Relaxed surfaces of GaV3O9 (P63/m)

Miller indices refer to the conventional cell with roughly a = 7.2 Å, c = 9.9 Å. A slab's termination, or an adsorbate's site, needn't be the most stable one. Unless it was free, the lattice is the bulk crystal's, which may come from another functional.

A (10-12) slab with H2O added as an adsorbate (4 Ga, 2 H, 37 O and 12 V atoms), relaxed in r2SCAN with the first 33 atoms held:
55
Lattice="7.4197 0 0 0 16.2013 0 0 0 24.1778" pbc="T T F"
O 1.488 3.332 6.047
O 6.233 2.633 6.626
O 4.199 10.389 6.812
O 3.907 4.014 7.07
V 2.179 3.759 7.392
V 5.386 3.333 7.755
O 1.463 5.187 8.003
V 4.052 10.728 8.333
O 6.267 4.579 8.5
O 4.028 12.476 8.47
O 2.16 2.348 8.606
O 3.23 15.912 8.703
O 2.471 10.071 8.872
O 4.874 2.019 8.958
Ga 0.05 5.909 8.955
O 1.039 7.654 9.024
Ga 3.735 14.186 9.057
O 5.271 9.628 9.213
V 3.347 1.345 9.352
O 5.844 6.916 9.59
V 1.933 8.727 9.904
O 5.286 14.557 9.943
V 5.124 8.228 10.287
O 3.387 7.926 10.519
O 2.671 13.819 10.509
O 0.537 5.489 10.686
O 3.173 1.429 10.992
O 1.039 9.3 11.168
O 0.323 15.193 11.159
V 6.005 14.891 11.391
O 5.844 8.562 11.735
V 1.777 14.392 11.774
O 5.286 0.002 12.087
V 0.367 5.649 12.362
O 5.967 13.402 12.37
Ga 7.389 8.968 12.616
O 2.707 15.436 12.647
O 6.224 5.057 12.748
Ga 3.61 1.004 12.771
O 1.282 13.015 12.759
O 4.688 2.547 13.002
O 0.525 7.267 13
O 1.883 1.769 13.192
O 1.49 4.636 13.188
O 7.125 10.631 13.29
V 7.133 12.384 13.342
V 5.619 3.687 13.831
V 1.362 3.042 14.137
O 7.051 2.874 14.52
O 3.828 0.681 14.79
O 6.97 12.814 14.843
O 4.781 4.308 15.017
H 4.742 0.748 15.094
H 3.348 1.438 15.206
O 2.255 2.966 15.462

A (10-12) slab with NH3 added as an adsorbate (4 Ga, 3 H, 1 N, 36 O and 12 V atoms), relaxed in r2SCAN with the first 33 atoms held:
56
Lattice="7.4197 0 0 0 16.2013 0 0 0 24.1778" pbc="T T F"
O 1.488 3.332 6.047
O 6.233 2.633 6.626
O 4.199 10.389 6.812
O 3.907 4.014 7.07
V 2.179 3.759 7.392
V 5.386 3.333 7.755
O 1.463 5.187 8.003
V 4.052 10.728 8.333
O 6.267 4.579 8.5
O 4.028 12.476 8.47
O 2.16 2.348 8.606
O 3.23 15.912 8.703
O 2.471 10.071 8.872
O 4.874 2.019 8.958
Ga 0.05 5.909 8.955
O 1.039 7.654 9.024
Ga 3.735 14.186 9.057
O 5.271 9.628 9.213
V 3.347 1.345 9.352
O 5.844 6.916 9.59
V 1.933 8.727 9.904
O 5.286 14.557 9.943
V 5.124 8.228 10.287
O 3.387 7.926 10.519
O 2.671 13.819 10.509
O 0.537 5.489 10.686
O 3.173 1.429 10.992
O 1.039 9.3 11.168
O 0.323 15.193 11.159
V 6.005 14.891 11.391
O 5.844 8.562 11.735
V 1.777 14.392 11.774
O 5.286 0.002 12.087
V 0.364 5.67 12.36
O 5.962 13.401 12.379
Ga 7.387 8.975 12.615
O 2.698 15.429 12.657
Ga 3.622 1.045 12.791
O 6.211 5.114 12.752
O 1.28 13.015 12.765
O 4.67 2.62 12.961
O 0.542 7.285 13.003
O 1.475 4.648 13.183
O 1.906 1.78 13.265
O 7.119 10.638 13.291
V 7.13 12.389 13.344
V 5.597 3.735 13.82
V 1.334 3.075 14.161
O 7.012 2.887 14.498
N 4.037 0.616 14.751
O 6.968 12.823 14.849
H 5.033 0.636 14.945
O 4.75 4.338 15.011
H 3.663 15.926 15.056
H 3.592 1.361 15.294
O 2.162 3.099 15.519

A (10-12) slab (4 Ga, 36 O and 12 V atoms), relaxed in r2SCAN with the first 33 atoms held:
52
Lattice="7.4197 0 0 0 16.2013 0 0 0 24.1778" pbc="T T F"
O 1.488 3.332 6.047
O 6.233 2.633 6.626
O 4.199 10.389 6.812
O 3.907 4.014 7.07
V 2.179 3.759 7.392
V 5.386 3.333 7.755
O 1.463 5.187 8.003
V 4.052 10.728 8.333
O 6.267 4.579 8.5
O 4.028 12.476 8.47
O 2.16 2.348 8.606
O 3.23 15.912 8.703
O 2.471 10.071 8.872
O 4.874 2.019 8.958
Ga 0.05 5.909 8.955
O 1.039 7.654 9.024
Ga 3.735 14.186 9.057
O 5.271 9.628 9.213
V 3.347 1.345 9.352
O 5.844 6.916 9.59
V 1.933 8.727 9.904
O 5.286 14.557 9.943
V 5.124 8.228 10.287
O 3.387 7.926 10.519
O 2.671 13.819 10.509
O 0.537 5.489 10.686
O 3.173 1.429 10.992
O 1.039 9.3 11.168
O 0.323 15.193 11.159
V 6.005 14.891 11.391
O 5.844 8.562 11.735
V 1.777 14.392 11.774
O 5.286 0.002 12.087
V 0.405 5.605 12.366
O 5.971 13.405 12.361
Ga 7.398 8.934 12.621
O 2.711 15.453 12.643
Ga 3.683 1.017 12.716
O 6.298 4.958 12.791
O 1.286 13.018 12.755
O 0.53 7.234 13.003
O 4.906 2.367 13.091
O 1.584 4.591 13.108
O 7.137 10.616 13.266
V 7.136 12.365 13.332
O 2.323 1.74 13.73
V 5.771 3.574 13.91
V 1.561 3.162 14.308
O 7.252 2.863 14.567
O 6.969 12.778 14.833
O 4.901 4.196 15.067
O 2.187 3.599 15.68

A (10-12) slab (4 Ga, 36 O and 12 V atoms), relaxed in HSE06+D4 with the first 33 atoms held:
52
Lattice="7.4197 0 0 0 16.2013 0 0 0 24.1778" pbc="T T F"
O 1.488 3.332 6.047
O 6.233 2.633 6.626
O 4.199 10.389 6.812
O 3.907 4.014 7.07
V 2.179 3.759 7.392
V 5.386 3.333 7.755
O 1.463 5.187 8.003
V 4.052 10.728 8.333
O 6.267 4.579 8.5
O 4.028 12.476 8.47
O 2.16 2.348 8.606
O 3.23 15.912 8.703
O 2.471 10.071 8.872
O 4.874 2.019 8.958
Ga 0.05 5.909 8.955
O 1.039 7.654 9.024
Ga 3.735 14.186 9.057
O 5.271 9.628 9.213
V 3.347 1.345 9.352
O 5.844 6.916 9.59
V 1.933 8.727 9.904
O 5.286 14.557 9.943
V 5.124 8.228 10.287
O 3.387 7.926 10.519
O 2.671 13.819 10.509
O 0.537 5.489 10.686
O 3.173 1.429 10.992
O 1.039 9.3 11.168
O 0.323 15.193 11.159
V 6.005 14.891 11.391
O 5.844 8.562 11.735
V 1.777 14.392 11.774
O 5.286 0.002 12.087
V 0.424 5.607 12.35
O 5.979 13.418 12.346
Ga 7.399 8.931 12.617
O 2.692 15.447 12.625
Ga 3.715 1.035 12.703
O 1.275 13.027 12.748
O 6.329 4.974 12.781
O 4.937 2.401 13.024
O 0.541 7.227 12.976
O 1.593 4.587 13.072
O 7.141 10.627 13.242
V 7.137 12.363 13.31
O 2.386 1.756 13.745
V 5.805 3.568 13.862
V 1.585 3.162 14.269
O 7.286 2.836 14.478
O 6.963 12.767 14.795
O 4.953 4.148 15.032
O 2.158 3.63 15.634

A (10-12) slab with H2O added as an adsorbate (4 Ga, 2 H, 37 O and 12 V atoms), relaxed in HSE06+D4 with the first 33 atoms held:
55
Lattice="7.4197 0 0 0 16.2013 0 0 0 24.1778" pbc="T T F"
O 1.488 3.332 6.047
O 6.233 2.633 6.626
O 4.199 10.389 6.812
O 3.907 4.014 7.07
V 2.179 3.759 7.392
V 5.386 3.333 7.755
O 1.463 5.187 8.003
V 4.052 10.728 8.333
O 6.267 4.579 8.5
O 4.028 12.476 8.47
O 2.16 2.348 8.606
O 3.23 15.912 8.703
O 2.471 10.071 8.872
O 4.874 2.019 8.958
Ga 0.05 5.909 8.955
O 1.039 7.654 9.024
Ga 3.735 14.186 9.057
O 5.271 9.628 9.213
V 3.347 1.345 9.352
O 5.844 6.916 9.59
V 1.933 8.727 9.904
O 5.286 14.557 9.943
V 5.124 8.228 10.287
O 3.387 7.926 10.519
O 2.671 13.819 10.509
O 0.537 5.489 10.686
O 3.173 1.429 10.992
O 1.039 9.3 11.168
O 0.323 15.193 11.159
V 6.005 14.891 11.391
O 5.844 8.562 11.735
V 1.777 14.392 11.774
O 5.286 0.002 12.087
V 0.37 5.645 12.344
O 5.976 13.414 12.357
Ga 7.39 8.963 12.612
O 2.69 15.43 12.634
O 6.239 5.055 12.721
Ga 3.628 1.012 12.759
O 1.273 13.025 12.751
O 4.701 2.556 12.978
O 0.518 7.254 12.976
O 1.914 1.779 13.211
O 1.481 4.633 13.159
O 7.13 10.642 13.261
V 7.135 12.381 13.32
V 5.626 3.689 13.794
V 1.362 3.05 14.117
O 7.054 2.875 14.464
O 3.857 0.674 14.781
O 6.968 12.799 14.806
O 4.804 4.303 14.972
H 4.765 0.726 15.096
H 3.369 1.409 15.21
O 2.214 3.015 15.448

A (10-12) slab with NH3 added as an adsorbate (4 Ga, 3 H, 1 N, 36 O and 12 V atoms), relaxed in HSE06+D4 with the first 33 atoms held:
56
Lattice="7.4197 0 0 0 16.2013 0 0 0 24.1778" pbc="T T F"
O 1.488 3.332 6.047
O 6.233 2.633 6.626
O 4.199 10.389 6.812
O 3.907 4.014 7.07
V 2.179 3.759 7.392
V 5.386 3.333 7.755
O 1.463 5.187 8.003
V 4.052 10.728 8.333
O 6.267 4.579 8.5
O 4.028 12.476 8.47
O 2.16 2.348 8.606
O 3.23 15.912 8.703
O 2.471 10.071 8.872
O 4.874 2.019 8.958
Ga 0.05 5.909 8.955
O 1.039 7.654 9.024
Ga 3.735 14.186 9.057
O 5.271 9.628 9.213
V 3.347 1.345 9.352
O 5.844 6.916 9.59
V 1.933 8.727 9.904
O 5.286 14.557 9.943
V 5.124 8.228 10.287
O 3.387 7.926 10.519
O 2.671 13.819 10.509
O 0.537 5.489 10.686
O 3.173 1.429 10.992
O 1.039 9.3 11.168
O 0.323 15.193 11.159
V 6.005 14.891 11.391
O 5.844 8.562 11.735
V 1.777 14.392 11.774
O 5.286 0.002 12.087
V 0.368 5.669 12.342
O 5.97 13.415 12.369
Ga 7.388 8.973 12.611
O 2.678 15.419 12.646
O 6.231 5.112 12.73
Ga 3.649 1.061 12.78
O 1.269 13.024 12.758
O 4.694 2.631 12.949
O 0.536 7.275 12.978
O 1.47 4.65 13.151
O 1.953 1.797 13.299
O 7.121 10.65 13.265
V 7.131 12.389 13.324
V 5.618 3.738 13.793
V 1.348 3.093 14.146
O 7.03 2.889 14.451
N 4.091 0.572 14.72
O 6.964 12.811 14.812
H 5.091 0.573 14.889
O 4.789 4.336 14.977
H 3.714 15.874 14.991
H 3.667 1.293 15.304
O 2.133 3.176 15.505
